Relaxed structures: amorphous SiO2/HfO2 with an oxide layer of 75% Ca and 25% Al

Each slab has the added oxide between SiO2 below and HfO2 above. Learned potentials melted, quenched and relaxed it. DFT then relaxed only its middle, for up to 12 steps.

A slab (Al2Ca6Hf24O105Si24), relaxed in r2SCAN:
161
Lattice="10.5 0 0 0 10.5 0 0 0 29" pbc="T T F"
O 8.869 8.301 5.494
O 10.175 5.834 5.615
O 6.502 7.397 5.741
O 6.655 10.052 5.744
O 0.759 0.532 5.751
O 0.396 3.266 5.797
O 6.299 2.237 5.88
O 8.28 4 5.895
O 0.887 8.255 6.056
Si 7.415 8.677 6.138
Si 10.03 7.358 6.182
Si 9.808 4.388 6.29
O 5.803 4.938 6.293
Si 6.811 3.659 6.487
Si 0.844 1.93 6.602
Si 6.358 0.833 6.725
Si 0.954 9.727 6.737
Si 6.037 6.415 6.936
O 2.39 1.992 7.165
O 4.859 0.7 7.441
O 2.43 9.941 7.405
O 7.738 0.859 7.624
O 4.779 7.23 7.578
O 9.678 7.114 7.745
O 10.222 1.77 7.801
O 7.6 8.695 7.78
O 10.159 9.803 7.759
Si 3.263 0.778 7.875
O 9.866 4.404 7.904
O 6.827 3.411 8.083
O 7.197 6.24 8.095
Si 9.21 0.554 8.271
Si 8.287 7.394 8.513
O 2.878 5.903 8.646
O 4.265 3.652 8.902
Si 3.914 7.117 8.921
Si 5.857 3.558 9.348
O 1.558 3.658 9.325
Si 10.478 4.116 9.362
O 2.964 8.344 9.447
O 3.211 0.929 9.508
Si 2.969 4.47 9.451
O 9.115 0.51 9.862
O 5.917 2.06 9.981
O 0.097 5.591 10.01
O 8.662 7.433 10.093
O 9.486 3.13 10.24
O 6.378 4.684 10.295
O 4.798 6.81 10.273
Si 10.047 6.868 10.792
O 0.644 8.068 10.823
Si 2.231 8.403 10.909
Si 9.105 1.694 10.965
Si 3.265 0.774 11.111
O 3.248 4.828 11.054
O 2.538 9.879 11.53
Si 6.079 1.864 11.561
Si 4.022 6.187 11.592
O 7.682 1.513 11.744
O 4.809 0.712 11.768
O 2.443 1.968 11.918
O 2.899 7.331 11.933
O 10.29 1.404 12.024
O 9.68 6.246 12.245
Ca 6.94 5.035 12.26
O 5.779 3.102 12.493
O 0.66 3.856 12.581
Si 0.979 2.242 12.738
O 4.876 5.851 12.908
Si 10.237 5.047 13.266
Ca 3.843 3.428 13.473
O 8.729 4.388 13.549
Ca 4.687 10.007 13.999
O 1.157 1.819 14.251
O 0.611 5.789 14.359
O 4.633 1.648 14.589
O 7.708 2.174 14.869
Si 8.198 3.735 15.017
Ca 5.041 5.983 15.449
O 3.084 9.818 15.377
Al 6.141 1.489 15.523
O 3.044 4.381 15.511
O 6.891 4.543 15.516
Al 1.866 5.78 15.54
O 3.051 7.037 15.636
O 6.395 10.209 15.55
O 9.671 3.759 15.709
Ca 9.788 1.434 15.785
Ca 2.677 1.395 15.875
O 5.28 7.705 16.94
Hf 3.289 8.621 16.897
O 5.657 2.2 17.07
O 0.876 0.376 17.213
O 1.284 5.507 17.246
O 8.529 0.14 17.351
O 1.286 2.933 17.369
O 8.447 8.111 17.369
O 1.282 8.223 17.419
Hf 6.676 9.318 17.443
O 8.377 2.774 17.514
O 4.885 5.037 17.546
Hf 2.974 4.181 17.659
O 8.341 5.278 17.651
O 4.712 10.099 17.654
Hf 10.047 4.033 17.81
Hf 6.689 3.918 17.86
Hf 10.1 9.28 17.873
O 3.345 2.443 18.514
Hf 4.887 1.152 18.912
Hf 1.368 1.4 18.922
Hf 5.017 6.665 18.93
O 3.27 7.67 18.859
Hf 8.341 1.414 19.011
Hf 1.369 6.785 18.979
Hf 8.357 6.753 18.978
O 6.602 7.857 19.114
O 10.129 2.562 19.243
O 6.715 0.001 19.262
O 10.116 7.847 19.317
O 6.587 2.567 19.357
O 2.918 5.206 19.379
O 10.236 5.337 19.399
O 10.134 0.036 19.461
O 2.997 0.191 19.48
O 6.597 5.305 19.455
O 1.353 1.207 21.079
O 4.856 1.202 21.078
O 8.361 1.206 21.082
O 1.356 6.457 21.091
O 4.858 6.452 21.087
O 8.364 6.455 21.087
O 1.359 3.93 21.287
O 4.856 3.926 21.276
O 8.361 3.929 21.282
O 1.36 9.177 21.279
O 4.861 9.175 21.273
O 8.364 9.177 21.276
Hf 3.109 5.044 21.574
Hf 6.609 5.043 21.568
Hf 10.11 5.046 21.575
Hf 3.111 10.292 21.558
Hf 6.612 10.293 21.562
Hf 10.111 10.296 21.565
Hf 1.358 2.454 22.669
Hf 4.857 2.454 22.664
Hf 8.358 2.457 22.669
Hf 1.361 7.711 22.674
Hf 4.862 7.708 22.668
Hf 8.363 7.709 22.669
O 3.106 1.161 23.029
O 6.608 1.162 23.035
O 10.108 1.164 23.039
O 3.111 6.415 23.045
O 6.613 6.413 23.039
O 10.11 6.416 23.049
O 3.11 3.603 23.101
O 6.605 3.603 23.091
O 10.108 3.606 23.101
O 3.114 8.858 23.092
O 6.612 8.855 23.09
O 10.112 8.86 23.096

A slab (Al2Ca6Hf24O105Si24), relaxed in r2SCAN:
161
Lattice="10.5 0 0 0 10.5 0 0 0 29" pbc="T T F"
O 4.819 0.511 5.473
O 2.461 5.691 5.637
O 5.513 8.206 5.625
O 1.726 8.403 5.74
O 7.354 10.024 5.741
O 10.147 10.12 5.714
O 2.208 0.648 5.801
O 3.628 3.132 5.828
O 5.112 5.533 5.814
O 7.657 6.452 5.779
O 10.402 6.494 6.007
Si 5.764 9.775 6.069
Si 3.611 1.467 6.15
Si 3.704 4.766 6.24
Si 6.106 6.777 6.217
Si 1.202 9.896 6.22
Si 1.471 6.856 6.275
Si 8.765 9.824 6.558
Si 8.962 6.721 6.749
O 8.879 8.307 7.154
O 8.666 0.412 7.748
O 5.441 9.821 7.676
O 3.866 1.414 7.75
O 6.324 6.992 7.823
O 1.096 9.805 7.824
O 8.414 3.063 7.896
O 3.632 4.993 7.861
O 1.766 6.825 7.884
O 8.94 5.704 8.029
Si 7.987 1.631 8.545
Si 5.03 0.634 8.567
O 6.371 1.542 8.617
Si 3.048 6.274 8.705
Si 8.961 4.293 8.825
O 4.09 7.516 8.904
O 0.807 1.573 9.077
O 0.04 3.918 9.186
Si 5.602 7.1 9.244
Si 0.858 10.498 9.267
O 2.666 3.227 9.873
O 5.591 5.628 9.893
O 4.736 0.083 10.02
Si 1.034 2.925 9.988
O 7.837 4.257 9.991
O 8.521 1.454 10.099
O 2.4 5.999 10.135
O 10.1 9.882 10.129
O 6.313 8.056 10.314
O 2.114 10.21 10.3
Si 6.426 4.544 10.719
O 5.32 3.337 10.874
Si 3.507 0.142 11.003
Si 8.993 0.237 11.092
Si 3.698 3.168 11.12
Ca 0.854 7.186 11.115
O 7.638 9.881 11.421
O 0.706 2.715 11.531
O 3.458 1.615 11.684
O 9.859 5.572 11.667
Si 6.963 8.468 11.726
O 6.987 5.166 12.126
O 3.932 6.896 12.231
O 3.623 9.622 12.216
O 3.304 4.224 12.263
O 8.11 7.463 12.274
O 9.637 0.503 12.526
Si 8.515 5.851 12.471
Ca 1.328 0.86 12.771
O 5.825 8.458 12.939
Si 4.181 8.324 12.997
Si 3.528 5.573 13.107
O 0.817 8.524 13.104
Ca 0.37 4.114 13.331
O 2.014 5.902 13.748
O 8.666 5.481 14.015
O 1.803 2.388 14.21
Al 1.688 7.652 14.307
O 4.511 5.34 14.354
O 3.373 8.249 14.372
Ca 9.658 9.488 14.378
Ca 6.621 6.339 14.501
O 7.713 8.696 15.078
Al 1.121 2.111 15.741
O 0.221 0.583 15.808
Ca 2.719 4.966 15.813
O 0.811 7.463 15.798
O 0.618 3.808 15.989
Si 6.497 9.064 15.992
O 5.735 10.484 15.96
O 5.533 7.728 16.053
O 1.795 1.938 17.46
O 4.426 2.295 17.642
O 4.342 5.466 17.597
O 9.545 9.113 17.565
O 6.953 2.295 17.734
O 6.879 5.533 17.705
O 1.681 5.639 17.721
O 9.622 5.704 17.668
Hf 0.335 7.431 17.719
O 6.75 9.071 17.703
O 1.617 9.185 17.73
Hf 0.239 0.307 17.841
Hf 5.695 0.688 17.839
O 9.752 2.184 17.832
Hf 0.212 4.019 17.947
Hf 5.631 7.115 17.952
Hf 5.589 3.881 18.201
O 4.065 0.178 18.95
Hf 2.923 2.102 19.122
O 4.03 7.532 19.073
Hf 2.941 5.642 19.231
Hf 8.284 5.701 19.247
Hf 8.243 9.123 19.216
Hf 8.312 2.151 19.264
Hf 2.778 9.152 19.285
O 9.33 0.327 19.433
O 9.304 3.963 19.524
O 9.34 7.443 19.451
O 6.795 0.425 19.61
O 1.572 3.809 19.565
O 4.081 3.883 19.561
O 1.571 0.455 19.665
O 1.555 7.361 19.657
O 6.784 7.352 19.659
O 6.807 3.903 19.762
O 2.696 2.137 21.333
O 2.691 5.635 21.333
O 2.697 9.15 21.334
O 7.949 2.137 21.351
O 7.944 5.641 21.351
O 7.952 9.147 21.352
O 0.166 2.137 21.538
O 5.423 2.139 21.544
O 0.164 5.636 21.534
O 5.418 5.641 21.537
O 0.169 9.139 21.539
O 5.424 9.142 21.543
Hf 1.284 0.389 21.82
Hf 6.538 0.39 21.837
Hf 1.28 3.887 21.817
Hf 6.534 3.889 21.833
Hf 1.278 7.388 21.816
Hf 6.533 7.39 21.834
Hf 3.943 2.138 22.924
Hf 9.2 2.135 22.934
Hf 3.942 5.638 22.922
Hf 9.198 5.635 22.933
Hf 3.946 9.142 22.922
Hf 9.203 9.137 22.934
O 2.652 0.394 23.295
O 7.907 0.389 23.313
O 2.649 3.89 23.29
O 7.902 3.888 23.307
O 2.65 7.391 23.285
O 7.903 7.389 23.308
O 10.346 7.383 23.349
O 5.093 0.389 23.356
O 10.35 0.386 23.354
O 5.089 3.892 23.351
O 10.346 3.886 23.352
O 5.088 7.389 23.353

A slab (Al2Ca6Hf24O105Si24), relaxed in r2SCAN:
161
Lattice="10.5 0 0 0 10.5 0 0 0 28" pbc="T T F"
O 3.666 2.724 5.14
O 3.032 5.545 5.063
O 1.016 7.548 5.098
O 10.329 9.98 5.288
O 8.821 7.913 5.364
O 4.324 0.111 5.524
O 6.169 8.656 5.488
O 1.853 0.997 5.671
O 6.963 6.157 5.728
Si 2.386 6.914 5.745
O 3.54 8.05 5.726
O 9.912 2.078 5.785
Si 3.625 4.202 5.829
Si 10.304 8.427 5.766
Si 3.38 1.358 5.992
Si 7.364 7.682 6.032
Si 0.332 0.782 6.107
Si 4.714 9.126 6.069
O 7.902 3.769 6.216
O 5.187 4.408 6.197
O 10.488 4.592 6.508
Si 6.7 4.818 6.574
Si 9.413 3.357 6.652
O 2.556 3.998 7.053
O 1.871 6.428 7.229
O 10.494 8.426 7.397
Si 1.29 4.928 7.465
O 3.558 1.579 7.598
O 7.48 7.823 7.631
O 0.295 0.471 7.71
O 4.841 9.188 7.671
O 9.469 2.91 8.213
O 6.757 5.049 8.185
Si 10.331 9.633 8.486
O 4.723 3.605 8.813
O 8.737 9.844 8.755
Si 4.225 2.05 8.966
O 0.762 4.819 8.977
Si 7.786 8.57 8.999
O 5.321 0.862 9.229
Si 5.091 9.747 9.192
Si 10.256 3.613 9.531
Si 5.966 4.389 9.471
O 6.429 9.018 9.706
O 0.623 9.236 9.775
O 8.541 7.525 10.006
O 3.157 1.994 10.129
O 3.959 9.3 10.25
O 0.749 2.558 10.251
O 6.814 3.358 10.393
O 5.254 5.427 10.492
Ca 1.013 7.23 10.585
O 9.447 4.465 10.679
O 3.238 6.87 10.961
Si 2.166 2.783 11.177
O 2.77 4.314 11.185
Ca 1.007 0.131 11.446
Si 3.903 5.445 11.424
Si 8.434 7.865 11.593
Si 3.539 8.422 11.579
O 8.219 9.424 11.785
O 7.292 1.247 11.941
Si 6.844 2.794 11.936
O 2.092 8.847 12.033
O 9.922 7.542 12.186
Si 9.551 4.263 12.34
O 7.336 6.968 12.324
O 2.218 1.781 12.403
Si 8.327 0.26 12.718
O 8.11 3.547 12.677
O 0.435 3.619 12.664
O 4.66 8.313 12.734
O 9.848 0.694 12.847
O 5.503 3.015 12.78
O 4.34 5.543 12.974
O 9.356 5.493 13.468
Hf 5.859 6.883 13.572
Si 10.178 6.919 13.72
O 1.196 6.764 13.971
Ca 0.832 1.995 14.14
O 7.639 10.351 14.149
Hf 4.791 3.781 14.611
O 6.145 5.311 14.754
O 9.368 7.868 14.802
Ca 8.035 4.082 14.947
Ca 5.401 0.57 14.983
O 6.454 8.075 15.093
Al 8 8.945 15.097
O 3.645 2.051 15.249
O 9.598 2.558 15.379
O 3.096 4.537 15.367
O 6.321 2.583 15.506
Ca 2.615 6.677 15.576
Hf 2.862 3.028 16.839
O 0.602 9.428 16.774
O 8.108 9.373 16.815
O 5.003 9.646 16.772
O 4.879 3.909 17.016
O 0.985 4.129 16.962
O 8.04 6.8 16.988
O 1.293 1.629 17.114
O 4.471 6.797 17.123
Hf 9.996 2.785 17.222
O 8.041 3.829 17.196
O 1.096 6.838 17.201
Hf 6.145 7.917 17.243
Al 6.408 2.953 17.327
Hf 9.869 7.906 17.309
O 6.561 1.316 18.061
O 3.74 1.755 18.156
Hf 0.99 10.498 18.301
O 9.616 1.192 18.405
Hf 8.014 0.024 18.518
Hf 4.563 0.076 18.48
Hf 4.738 5.302 18.482
Hf 0.923 5.371 18.53
Hf 8.05 5.423 18.533
O 2.837 4.5 18.825
O 6.34 6.552 18.814
O 9.742 6.556 18.855
O 2.794 9.613 18.913
O 6.338 3.999 18.997
O 9.851 4.052 18.994
O 9.789 9.213 18.966
O 6.348 9.254 18.963
O 1.072 0.001 20.635
O 4.579 0.003 20.63
O 1.068 5.248 20.635
O 4.577 5.248 20.631
O 8.074 5.247 20.635
O 8.082 10.497 20.639
O 1.072 2.724 20.823
O 4.575 2.726 20.824
O 8.073 2.72 20.824
O 1.076 7.976 20.826
O 4.58 7.978 20.814
O 8.082 7.973 20.826
Hf 2.823 3.844 21.116
Hf 6.326 3.844 21.118
Hf 9.821 3.843 21.116
Hf 2.829 9.095 21.113
Hf 6.333 9.096 21.113
Hf 9.829 9.096 21.124
Hf 1.075 1.259 22.215
Hf 4.576 1.261 22.213
Hf 8.075 1.259 22.219
Hf 1.073 6.51 22.215
Hf 4.576 6.513 22.208
Hf 8.075 6.508 22.216
O 2.824 2.412 22.643
O 6.324 2.413 22.648
O 9.823 2.411 22.644
O 2.824 5.223 22.581
O 6.326 5.222 22.587
O 9.823 5.219 22.587
O 2.83 7.662 22.638
O 6.324 7.663 22.638
O 2.831 10.471 22.58
O 6.327 10.472 22.582
O 9.83 10.47 22.596
O 9.826 7.661 22.651

A slab (Al2Ca6Hf24O105Si24), relaxed in r2SCAN:
161
Lattice="10.5 0 0 0 10.5 0 0 0 29" pbc="T T F"
O 9.397 2.346 5.448
O 0.727 4.237 5.482
O 8.346 4.826 5.455
O 1.41 1.772 5.918
Si 9.644 3.925 5.85
O 10.32 10.194 5.939
O 3.377 3.662 6.126
O 6.551 6.678 6.062
Si 10.37 1.303 6.234
Si 1.814 3.294 6.328
O 2.364 9.515 6.443
Si 7.235 5.285 6.572
O 6.019 4.172 6.717
O 4.699 8.564 6.667
Si 0.819 9.331 6.894
O 4.219 6.012 6.987
Si 4.443 4.417 7.109
Si 5.361 7.169 7.054
O 0.429 7.787 7.222
O 9.6 4.135 7.437
Si 3.451 9.07 7.571
O 9.992 1.498 7.816
O 1.483 3.366 7.926
O 7.773 5.666 8.081
O 2.749 7.837 8.409
O 0.869 9.965 8.394
O 4.112 3.984 8.634
Si 0.24 4.218 8.556
Si 1.226 7.245 8.571
O 5.928 7.349 8.582
O 4.053 10.207 8.574
O 0.948 5.666 8.667
Si 10.428 0.563 9.069
Si 6.923 6.349 9.349
O 9.036 10.462 9.637
O 6.289 0.634 9.83
O 10.079 3.663 9.894
Si 4.837 10.354 10.009
O 0.955 1.304 10.081
Si 4.378 4.67 10.086
O 5.85 5.372 10.12
O 1.091 7.537 10.201
Si 7.765 0.488 10.525
O 3.293 5.832 10.53
O 7.533 7.382 10.452
O 3.67 0.68 10.802
O 5.312 9.002 10.809
O 8.292 1.881 11.124
O 4.589 3.44 11.137
Si 2.149 1.168 11.175
Si 9.065 3.369 11.17
Si 2.09 6.747 11.233
O 8.022 4.534 11.301
Si 6.71 8.398 11.501
O 7.637 9.805 11.687
O 2.321 2.614 11.918
O 1.533 10.487 12.11
O 1.377 5.717 12.237
O 2.687 7.921 12.253
O 10.068 3.189 12.422
Si 3.775 3.113 12.554
Ca 6.398 5.18 12.575
O 6.508 7.593 12.858
Al 0.353 4.576 13.074
Si 2.071 9.254 13.054
O 4.15 4.462 13.329
O 4.141 1.856 13.519
Ca 9.523 10.462 13.531
O 9.622 5.598 13.81
O 0.754 8.862 13.843
O 3.259 9.891 13.961
Ca 2.891 5.991 14.131
O 1.316 4.077 14.454
O 7.391 4.102 14.548
Si 3.587 0.836 14.684
Si 8.62 5.134 14.949
O 9.308 1.808 15.144
O 8.693 9.356 15.119
O 4.484 7.494 15.275
Ca 6.747 8.274 15.251
O 2.168 1.342 15.411
Ca 10.318 7.839 15.548
O 4.849 0.603 15.66
Hf 0.605 2.73 15.719
Al 7.965 2.837 15.769
O 8.271 6.467 15.777
O 2.026 6.939 16.026
O 9.221 4.146 16.157
Si 3.375 7.805 16.359
Ca 8.899 0.081 17.044
O 7.157 1.936 17.108
O 3.214 9.26 17.108
O 0.936 3.933 17.285
O 0.392 9.332 17.339
O 6.806 9.615 17.308
O 0.245 1.549 17.506
Hf 5.472 0.573 17.582
O 3.676 4.47 17.633
O 6.94 4.47 17.617
O 10.484 6.616 17.697
O 3.56 1.443 17.849
Hf 8.588 5.796 17.849
O 3.758 6.961 17.754
O 6.87 6.999 17.77
Hf 1.819 0.285 17.87
Hf 1.884 5.594 17.958
Hf 5.341 5.573 18.221
O 9.043 4.217 19.019
Hf 0.153 2.934 19.105
Hf 3.569 3.028 19.145
Hf 7.223 2.993 19.112
Hf 0.026 8.268 19.071
Hf 7.024 8.493 19.1
O 8.834 9.368 19.062
O 5.158 9.585 19.152
Hf 3.57 8.395 19.26
O 5.596 1.697 19.385
O 1.853 9.504 19.432
O 1.866 4.228 19.506
O 1.855 6.94 19.539
O 1.793 1.653 19.581
O 8.841 1.785 19.577
O 5.341 4.176 19.591
O 8.755 6.922 19.578
O 5.272 7.002 19.7
O 3.595 2.849 21.245
O 0.089 2.853 21.247
O 7.095 2.851 21.246
O 0.087 8.104 21.259
O 3.594 8.101 21.257
O 7.095 8.103 21.258
O 0.095 0.325 21.445
O 3.596 0.322 21.442
O 7.097 0.323 21.445
O 3.597 5.575 21.449
O 0.097 5.577 21.453
O 7.098 5.576 21.45
Hf 1.846 1.438 21.728
Hf 5.348 1.437 21.728
Hf 8.845 1.441 21.731
Hf 1.846 6.69 21.742
Hf 5.348 6.689 21.742
Hf 8.846 6.693 21.745
Hf 0.096 4.101 22.834
Hf 3.597 4.1 22.831
Hf 7.098 4.1 22.833
Hf 0.095 9.357 22.841
Hf 3.596 9.356 22.837
Hf 7.096 9.355 22.84
O 1.845 2.808 23.199
O 5.346 2.807 23.2
O 8.845 2.808 23.206
O 1.843 8.061 23.212
O 5.345 8.06 23.214
O 8.843 8.061 23.22
O 1.847 0.003 23.259
O 5.345 0.003 23.26
O 8.846 0.004 23.262
O 1.85 5.248 23.265
O 5.347 5.247 23.264
O 8.848 5.249 23.266

A slab (Al2Ca6Hf24O105Si24), relaxed in r2SCAN:
161
Lattice="10.5 0 0 0 10.5 0 0 0 29" pbc="T T F"
O 9.19 0.723 5.4
O 6.332 1.3 5.379
O 3.861 0.31 5.543
O 1.359 10.039 5.626
O 3.289 8.157 5.806
O 3.444 5.372 5.959
Si 7.74 1.018 6.154
Si 4.929 1.329 6.233
Si 2.856 9.693 6.189
Si 10.483 0.13 6.271
O 4.402 2.863 6.313
Si 3.821 6.833 6.585
O 5.456 6.79 6.602
Si 3.469 4.04 6.908
O 7.414 4.981 6.872
O 7.447 10.14 6.935
O 1.947 3.514 6.958
O 8.003 7.577 6.968
O 0.426 1.409 7.141
O 7.867 2.301 7.14
O 9.841 3.925 7.106
O 9.927 9.384 7.144
Si 6.879 6.454 7.297
Si 0.567 2.962 7.533
Si 8.284 3.799 7.568
Si 8.409 9.022 7.573
O 5.157 0.792 7.767
O 3.045 9.826 7.819
O 3.082 6.84 8.064
O 3.98 4.497 8.414
O 5.314 8.679 8.587
Si 4.472 10.071 8.592
O 6.716 6.516 8.916
O 0.556 2.949 9.151
O 8.104 3.951 9.16
Si 3.341 5.741 9.235
O 8.279 9.181 9.165
Si 5.625 7.461 9.669
O 3.113 2.535 10.019
O 2.102 5.029 10.009
O 4.236 0.099 10.103
Si 1.737 3.424 10.185
O 4.371 6.565 10.18
Si 7.906 8.772 10.695
Si 7.998 4.135 10.753
O 6.364 8.174 10.906
Si 3.874 1.432 10.962
O 6.642 4.981 11.119
O 8.829 7.503 11.125
O 9.23 4.98 11.461
O 5.242 1.994 11.639
O 7.817 2.704 11.563
O 1.148 3.112 11.641
O 7.939 9.978 11.683
O 2.8 1.065 12.111
Si 8.998 6.393 12.275
Si 6.507 2.369 12.591
Si 6.307 5.282 12.688
Ca 9.18 0.833 12.782
Si 1.837 2.197 12.823
O 5.099 6.2 13.058
O 7.677 6.082 13.247
O 10.052 6.993 13.349
O 6.261 3.797 13.377
O 7.008 1.221 13.584
O 0.638 1.524 13.606
O 2.818 3.215 13.596
Ca 6.377 9.317 13.669
O 3.542 8.178 13.982
O 8.749 9.373 14.278
O 0.848 9.01 14.381
Si 9.896 8.242 14.491
Al 4.378 6.696 14.588
Si 2.42 8.892 14.909
Si 3.449 3.479 15.09
O 3.656 5.132 15.146
O 2.802 10.44 15.306
O 4.578 2.331 15.386
O 5.76 7.36 15.543
Ca 0.782 1.151 15.805
O 9.604 7.379 15.847
O 5.689 10.141 15.842
Ca 7.678 0.803 15.864
Ca 7.554 5.978 15.877
O 9.332 2.291 16.097
O 2.194 3.16 16.094
Ca 1.207 5.749 16.061
O 2.296 7.793 16.105
Al 4.226 0.638 16.193
Hf 5.774 8.587 17.345
O 7.82 9.604 17.492
O 7.406 4.341 17.561
O 3.901 9.675 17.553
O 0.519 4.298 17.724
O 0.559 9.529 17.694
O 4.109 1.651 17.773
O 7.521 7.106 17.783
O 7.409 1.765 17.9
O 4.112 4.244 17.91
O 4.212 7.199 17.947
O 0.675 1.771 17.978
Hf 9.312 2.958 17.983
O 0.641 6.95 17.952
Hf 9.365 8.267 18.054
Hf 2.331 3.111 18.215
Hf 2.364 8.264 18.153
Hf 5.799 3.108 18.263
O 5.846 9.71 19.185
Hf 7.58 0.305 19.323
Hf 7.506 5.721 19.348
Hf 0.564 0.32 19.371
Hf 4.085 0.332 19.375
Hf 0.478 5.567 19.409
Hf 4.154 5.759 19.385
O 9.211 4.492 19.468
O 2.267 4.547 19.599
O 2.332 9.733 19.595
O 9.316 9.677 19.565
O 9.301 1.714 19.716
O 5.892 4.439 19.694
O 5.757 1.727 19.831
O 2.434 1.769 19.812
O 2.398 7.031 19.82
O 9.29 7.024 19.758
O 5.86 6.921 19.901
O 0.584 0.587 21.482
O 4.081 0.588 21.484
O 7.583 0.588 21.483
O 0.585 5.838 21.486
O 4.082 5.837 21.487
O 7.58 5.839 21.487
O 0.582 3.109 21.675
O 4.082 3.11 21.68
O 7.583 3.11 21.678
O 0.582 8.359 21.677
O 4.085 8.362 21.676
O 7.581 8.359 21.68
Hf 2.332 1.992 21.968
Hf 5.832 1.992 21.968
Hf 9.332 1.991 21.967
Hf 2.333 7.242 21.97
Hf 5.831 7.241 21.973
Hf 9.332 7.242 21.972
Hf 0.583 4.575 23.065
Hf 4.082 4.576 23.068
Hf 7.582 4.576 23.066
Hf 0.583 9.826 23.064
Hf 4.084 9.826 23.065
Hf 7.583 9.825 23.066
O 2.331 0.616 23.44
O 5.833 0.61 23.435
O 9.332 0.612 23.436
O 2.332 5.866 23.443
O 5.829 5.861 23.443
O 9.333 5.862 23.44
O 2.33 3.424 23.494
O 5.833 3.42 23.497
O 9.333 3.422 23.495
O 2.334 8.676 23.493
O 5.832 8.67 23.502
O 9.333 8.672 23.498

A slab (Al2Ca6Hf24O105Si24), relaxed in r2SCAN:
161
Lattice="10.5 0 0 0 10.5 0 0 0 29" pbc="T T F"
O 3.067 4.83 5.425
O 5.625 4.54 5.545
O 4.667 7.1 5.493
O 2.52 8.545 5.62
O 5.421 1.825 5.806
O 1.335 2.779 5.835
Si 4.436 5.567 5.939
O 4.965 9.688 5.938
O 0.708 10.421 5.878
O 0.04 7.7 5.955
O 9.241 5.176 6.066
Si 4.02 8.399 6.229
O 3.071 0.876 6.326
O 7.597 3.036 6.304
Si 1.106 8.886 6.338
Si 1.522 1.25 6.44
Si 5.995 3.208 6.41
Si 2.011 4.146 6.467
Si 4.64 0.647 6.572
Si 10.241 6.297 6.733
O 1.077 5.396 6.921
Si 8.636 4.002 7.035
O 4.352 5.691 7.56
O 9.753 3.099 7.776
O 2.792 3.655 7.82
O 5.402 3.393 7.934
O 3.855 8.33 7.859
O 1.115 1.322 7.985
O 1.316 8.785 7.964
O 5.012 0.699 8.156
O 7.817 4.798 8.191
O 9.558 6.74 8.152
Si 4.153 4.334 8.419
Si 10.461 2.067 8.794
Si 2.661 8.774 8.882
Si 8.626 5.834 9.121
O 3.014 10.225 9.519
Si 4.402 0.566 9.627
O 9.738 0.905 9.732
O 0.754 2.959 9.901
O 3.975 4.568 9.991
O 9.552 4.986 10.09
O 7.766 6.848 10.082
O 2.378 7.794 10.146
O 4.11 2.042 10.216
O 5.454 10.337 10.599
Si 3.885 3.357 11.075
O 0.423 9.262 11.077
Si 10.187 0.203 11.151
Si 1.391 7.988 11.428
Si 0.937 2.837 11.479
Al 9.957 5.373 11.701
Si 7.483 6.811 11.688
O 6.002 6.199 11.823
O 0.662 6.624 11.822
O 0.722 1.264 11.901
O 2.462 3.285 11.867
O 8.944 0.057 12.149
O 4.884 3.813 12.246
Si 5.131 10.191 12.199
O 0.084 3.874 12.354
O 7.714 8.259 12.383
O 4.853 8.582 12.406
O 8.457 5.788 12.492
O 3.94 0.591 12.665
O 2.275 8.373 12.774
Si 5.213 5.276 12.869
O 6.502 0.036 13.002
Si 7.888 9.719 13.044
O 3.804 6.183 13.128
Si 3.735 7.848 13.275
Ca 1.804 4.734 13.834
Ca 2.26 0.741 13.93
O 5.903 5.033 14.264
O 8.3 9.8 14.631
O 1.448 2.759 14.704
Ca 8.124 4.934 14.734
O 10.303 5.593 14.687
O 4.019 8.186 14.847
O 0.408 0.493 15.32
O 7.293 7.016 15.539
O 9.334 2.539 15.608
O 6.594 2.567 15.633
O 1.361 8.494 15.631
Si 0.406 2.093 15.72
Ca 5.166 6.356 15.841
Hf 7.934 1.102 15.899
O 2.405 5.865 15.88
O 3.143 0.332 16.149
Hf 0.558 6.595 16.072
Al 0.15 9.651 16.449
Hf 7.866 8.528 16.507
Hf 3.108 8.889 16.511
O 6.434 10.014 16.584
O 9.81 8.017 16.886
O 9.082 10.339 17.112
O 4.462 4.591 17.221
O 0.973 2.22 17.263
Hf 6.047 3.446 17.33
O 7.303 4.983 17.504
O 3.814 7.281 17.622
O 7.282 1.696 17.847
O 0.716 5.497 17.799
Hf 2.849 5.517 17.917
O 1.267 9.804 17.894
Hf 2.372 1.007 17.958
O 4.399 1.972 18.002
Hf 5.556 0.326 18.173
O 3.958 9.734 18.343
O 7.583 7.911 18.448
O 2.474 3.767 19.142
Hf 7.582 6.083 19.152
O 9.348 3.426 19.3
Ca 9.802 9.249 19.269
O 6.026 3.345 19.504
Hf 0.409 4.535 19.514
Hf 7.905 2.155 19.712
Ca 4.161 7.9 19.775
Hf 4.065 2.861 19.936
O 2.467 6.191 19.886
O 6.085 0.72 20.015
O 9.218 0.73 20.017
O 2.724 1.241 19.954
O 9.502 5.999 19.964
O 5.865 6.226 20.015
O 0.698 4.49 21.623
O 4.195 4.488 21.625
O 7.695 4.489 21.623
O 0.696 9.74 21.621
O 4.195 9.739 21.622
O 7.696 9.739 21.62
O 0.698 1.767 21.816
O 4.197 1.766 21.817
O 7.696 1.766 21.816
O 0.697 7.017 21.817
O 4.197 7.015 21.82
O 7.698 7.016 21.816
Hf 2.446 0.653 22.106
Hf 5.946 0.653 22.105
Hf 9.447 0.654 22.105
Hf 2.446 5.902 22.108
Hf 5.946 5.902 22.108
Hf 9.447 5.903 22.107
Hf 0.697 3.238 23.206
Hf 4.197 3.238 23.207
Hf 7.697 3.238 23.206
Hf 0.697 8.49 23.206
Hf 4.198 8.489 23.207
Hf 7.697 8.489 23.204
O 2.448 2.091 23.631
O 5.947 2.093 23.631
O 9.446 2.091 23.63
O 2.444 4.533 23.583
O 5.946 4.534 23.582
O 9.446 4.532 23.579
O 2.447 7.342 23.632
O 5.948 7.344 23.63
O 9.447 7.342 23.631
O 2.444 9.784 23.58
O 5.947 9.784 23.579
O 9.445 9.783 23.577
